Relaxed structures: Fm-3m LiH(100) on F-43m GaP(110)

8 cells of LiH(100) on 3 of GaP(110), with [011] along [001]; the film is strained by +2.1% and −3.7% in the plane and +0.3% along its normal. The learned potential PET-MAD placed the film on the substrate, for up to three pairs of terminations. DFT then relaxed up to 6 Å on each side of the interface, with the rest of the substrate held and the rest of the film rigid, and the same atoms of each slab alone.

The interface (30 Ga, 72 H, 72 Li and 30 P atoms), relaxed in r2SCAN+rVV10:
204
Lattice="0 5.4344 0 -11.5282 0 0 0 0 50.4" pbc="T T F"
P -7.692 1.202 7.158
P -3.849 1.202 7.158
P -0.006 1.202 7.158
Ga -9.613 2.338 7.758
Ga -5.77 2.338 7.758
Ga -1.927 2.338 7.758
Ga -7.686 0.001 9.208
Ga -3.843 0.001 9.208
Ga -0.001 0.001 9.208
P -9.609 4.078 9.294
P -5.766 4.078 9.294
P -1.923 4.078 9.294
P -7.686 1.336 11.185
P -3.843 1.336 11.185
P -0.001 1.336 11.185
Ga -9.606 2.704 11.222
Ga -5.763 2.704 11.222
Ga -1.92 2.704 11.222
Ga -7.685 0 13.121
Ga -3.843 0 13.121
Ga 0 0 13.121
P -9.607 4.076 13.121
P -5.764 4.076 13.121
P -1.921 4.076 13.121
P -7.685 1.359 15.042
P -3.843 1.359 15.042
P 0 1.359 15.042
Ga -9.607 2.717 15.042
Ga -5.764 2.717 15.042
Ga -1.921 2.717 15.042
Ga -7.685 0 16.964
Ga -3.843 0 16.964
Ga 0 0 16.964
P -9.607 4.076 16.964
P -5.764 4.076 16.964
P -1.921 4.076 16.964
P -7.685 1.359 18.885
P -3.843 1.359 18.885
P 0 1.359 18.885
Ga -9.607 2.717 18.885
Ga -5.764 2.717 18.885
Ga -1.921 2.717 18.885
Ga -7.68 0.004 20.8
Ga -3.845 0 20.805
P -9.598 4.072 20.808
P -5.764 4.071 20.81
P -1.918 4.087 20.779
Ga -11.518 5.433 20.803
P -7.678 1.396 22.736
P -3.822 1.366 22.718
P -0.006 1.365 22.714
Ga -1.913 2.734 22.69
Ga -9.64 2.735 22.753
Ga -5.716 2.737 22.758
Ga -7.675 5.088 24.265
P -1.909 3.973 24.635
Ga -3.788 5.354 24.561
Ga -0.032 5.354 24.556
P -9.641 3.979 24.756
P -5.71 3.978 24.765
H -3.639 0.772 26.021
H -0.173 0.771 26.022
Li -1.856 2.361 26.532
Li -10.195 2.41 26.863
Li -5.053 2.407 26.864
Li -1.861 4.656 27.128
H -9.037 0.918 27.305
H -6.21 0.919 27.329
H -3.409 3.476 27.313
H -0.32 3.476 27.303
Li -10.278 4.889 27.297
Li -4.964 4.894 27.314
Li -7.617 2.291 27.517
Li -7.615 4.945 27.521
H -8.965 3.617 27.625
H -6.268 3.617 27.642
H -1.857 5.059 29.033
Li -3.326 3.561 29.225
Li -0.389 3.561 29.221
H -10.556 5.01 29.297
H -4.684 5.012 29.307
Li -9.107 0.931 29.377
Li -6.135 0.932 29.38
H -10.536 2.241 29.439
H -7.623 2.243 29.443
H -4.705 2.241 29.45
H -1.856 2.249 29.372
Li -9.078 3.604 29.432
Li -6.161 3.602 29.44
H -7.623 5.015 29.437
Li -3.287 0.929 29.479
Li -0.426 0.928 29.474
H -9.081 0.905 31.389
H -6.161 0.905 31.391
H -3.268 0.891 31.371
H -0.442 0.891 31.368
Li -10.508 2.277 31.385
Li -7.621 2.259 31.392
Li -4.732 2.277 31.388
Li -1.855 2.298 31.37
H -9.075 3.631 31.399
H -6.166 3.631 31.402
H -3.277 3.641 31.378
H -0.433 3.641 31.376
Li -10.513 4.975 31.387
Li -7.621 4.995 31.381
Li -4.726 4.975 31.389
Li -1.855 4.962 31.44
Li -9.061 0.909 33.389
Li -6.179 0.909 33.389
Li -3.297 0.909 33.389
Li -0.415 0.909 33.389
H -10.502 2.268 33.389
H -7.62 2.268 33.389
H -4.738 2.268 33.389
H -1.856 2.268 33.389
Li -9.061 3.626 33.389
Li -6.179 3.626 33.389
Li -3.297 3.626 33.389
Li -0.415 3.626 33.389
H -10.502 4.985 33.389
H -7.62 4.985 33.389
H -4.738 4.985 33.389
H -1.856 4.985 33.389
H -9.061 0.909 35.391
H -6.179 0.909 35.391
H -3.297 0.909 35.391
H -0.415 0.909 35.391
Li -10.502 2.268 35.391
Li -7.62 2.268 35.391
Li -4.738 2.268 35.391
Li -1.856 2.268 35.391
H -9.061 3.626 35.391
H -6.179 3.626 35.391
H -3.297 3.626 35.391
H -0.415 3.626 35.391
Li -10.502 4.985 35.391
Li -7.62 4.985 35.391
Li -4.738 4.985 35.391
Li -1.856 4.985 35.391
Li -9.061 0.909 37.392
Li -6.179 0.909 37.392
Li -3.297 0.909 37.392
Li -0.415 0.909 37.392
H -10.502 2.268 37.392
H -7.62 2.268 37.392
H -4.738 2.268 37.392
H -1.856 2.268 37.392
Li -9.061 3.626 37.392
Li -6.179 3.626 37.392
Li -3.297 3.626 37.392
Li -0.415 3.626 37.392
H -10.502 4.985 37.392
H -7.62 4.985 37.392
H -4.738 4.985 37.392
H -1.856 4.985 37.392
H -9.061 0.909 39.394
H -6.179 0.909 39.394
H -3.297 0.909 39.394
H -0.415 0.909 39.394
Li -10.502 2.268 39.394
Li -7.62 2.268 39.394
Li -4.738 2.268 39.394
Li -1.856 2.268 39.394
H -9.061 3.626 39.394
H -6.179 3.626 39.394
H -3.297 3.626 39.394
H -0.415 3.626 39.394
Li -10.502 4.985 39.394
Li -7.62 4.985 39.394
Li -4.738 4.985 39.394
Li -1.856 4.985 39.394
Li -9.063 0.909 41.378
Li -6.181 0.909 41.378
Li -3.299 0.909 41.378
Li -0.417 0.909 41.378
H -10.501 2.268 41.375
H -7.619 2.268 41.375
H -4.737 2.268 41.375
H -1.855 2.268 41.375
Li -9.063 3.626 41.378
Li -6.181 3.626 41.378
Li -3.299 3.626 41.378
Li -0.417 3.626 41.378
H -10.501 4.986 41.375
H -7.619 4.986 41.375
H -4.737 4.986 41.375
H -1.855 4.986 41.375
Li -10.502 2.266 43.301
Li -7.62 2.266 43.301
Li -4.738 2.266 43.301
Li -1.856 2.266 43.301
Li -10.502 4.983 43.301
Li -7.62 4.983 43.301
Li -4.738 4.983 43.301
Li -1.856 4.983 43.301
H -9.06 0.909 43.363
H -6.178 0.909 43.363
H -3.296 0.909 43.363
H -0.414 0.909 43.363
H -9.06 3.627 43.363
H -6.178 3.627 43.363
H -3.296 3.627 43.363
H -0.414 3.627 43.363

The strained slab of Fm-3m LiH(100) alone (72 H and 72 Li atoms), relaxed in r2SCAN+rVV10:
144
Lattice="0 5.4344 0 -11.5282 0 0 0 0 30.24" pbc="T T F"
H -9.052 0.925 7.138
H -6.17 0.925 7.138
H -3.288 0.925 7.137
H -0.406 0.925 7.137
H -9.052 3.642 7.137
H -6.17 3.642 7.137
H -3.288 3.642 7.137
H -0.406 3.642 7.137
Li -10.493 2.283 7.186
Li -7.611 2.284 7.187
Li -4.728 2.283 7.186
Li -1.847 2.283 7.187
Li -10.493 5.001 7.186
Li -7.611 5 7.186
Li -4.729 5.001 7.187
Li -1.847 5 7.186
Li -9.053 0.925 9.129
Li -6.17 0.925 9.129
Li -3.288 0.925 9.13
Li -0.406 0.925 9.13
H -10.493 2.284 9.135
H -7.611 2.284 9.135
H -4.729 2.284 9.135
H -1.847 2.284 9.135
Li -9.052 3.643 9.13
Li -6.17 3.643 9.13
Li -3.288 3.643 9.129
Li -0.406 3.643 9.129
H -10.493 5.001 9.135
H -7.611 5.001 9.135
H -4.729 5.001 9.135
H -1.847 5.001 9.135
H -9.051 0.926 11.121
H -6.169 0.926 11.121
H -3.287 0.926 11.121
H -0.405 0.926 11.121
Li -10.493 2.284 11.12
Li -7.611 2.284 11.12
Li -4.729 2.284 11.12
Li -1.847 2.284 11.12
H -9.051 3.643 11.121
H -6.169 3.643 11.121
H -3.287 3.643 11.121
H -0.405 3.643 11.121
Li -10.493 5.001 11.12
Li -7.611 5.002 11.12
Li -4.729 5.001 11.12
Li -1.847 5.001 11.12
Li -9.051 0.926 13.104
Li -6.169 0.926 13.104
Li -3.287 0.926 13.104
Li -0.405 0.926 13.104
H -10.492 2.284 13.104
H -7.61 2.284 13.104
H -4.728 2.284 13.104
H -1.846 2.284 13.104
Li -9.051 3.643 13.104
Li -6.169 3.643 13.104
Li -3.287 3.643 13.104
Li -0.405 3.643 13.104
H -10.492 5.001 13.104
H -7.61 5.001 13.104
H -4.728 5.001 13.104
H -1.846 5.001 13.104
H -9.051 0.926 15.105
H -6.169 0.926 15.105
H -3.287 0.926 15.105
H -0.405 0.926 15.105
Li -10.492 2.284 15.105
Li -7.61 2.284 15.105
Li -4.728 2.284 15.105
Li -1.846 2.284 15.105
H -9.051 3.643 15.105
H -6.169 3.643 15.105
H -3.287 3.643 15.105
H -0.405 3.643 15.105
Li -10.492 5.001 15.105
Li -7.61 5.001 15.105
Li -4.728 5.001 15.105
Li -1.846 5.001 15.105
Li -9.051 0.926 17.107
Li -6.169 0.926 17.107
Li -3.287 0.926 17.107
Li -0.405 0.926 17.107
H -10.492 2.284 17.107
H -7.61 2.284 17.107
H -4.728 2.284 17.107
H -1.846 2.284 17.107
Li -9.051 3.643 17.107
Li -6.169 3.643 17.107
Li -3.287 3.643 17.107
Li -0.405 3.643 17.107
H -10.492 5.001 17.107
H -7.61 5.001 17.107
H -4.728 5.001 17.107
H -1.846 5.001 17.107
H -9.051 0.926 19.108
H -6.169 0.926 19.108
H -3.287 0.926 19.108
H -0.405 0.926 19.108
Li -10.492 2.284 19.108
Li -7.61 2.284 19.108
Li -4.728 2.284 19.108
Li -1.846 2.284 19.108
H -9.051 3.643 19.108
H -6.169 3.643 19.108
H -3.287 3.643 19.108
H -0.405 3.643 19.108
Li -10.492 5.001 19.108
Li -7.61 5.001 19.108
Li -4.728 5.001 19.108
Li -1.846 5.001 19.108
Li -9.053 0.926 21.092
Li -6.171 0.926 21.092
Li -3.289 0.926 21.092
Li -0.407 0.926 21.092
H -10.491 2.285 21.09
H -7.609 2.285 21.09
H -4.727 2.285 21.09
H -1.845 2.285 21.09
Li -9.053 3.643 21.092
Li -6.171 3.643 21.092
Li -3.289 3.643 21.092
Li -0.407 3.643 21.092
H -10.491 5.002 21.09
H -7.609 5.002 21.09
H -4.727 5.002 21.09
H -1.845 5.002 21.09
Li -10.492 2.282 23.016
Li -7.61 2.282 23.016
Li -4.728 2.282 23.016
Li -1.846 2.282 23.016
Li -10.492 5 23.016
Li -7.61 5 23.016
Li -4.728 5 23.016
Li -1.846 5 23.016
H -9.05 0.926 23.078
H -6.168 0.926 23.078
H -3.286 0.926 23.078
H -0.404 0.926 23.078
H -9.05 3.643 23.078
H -6.168 3.643 23.078
H -3.286 3.643 23.078
H -0.404 3.643 23.078
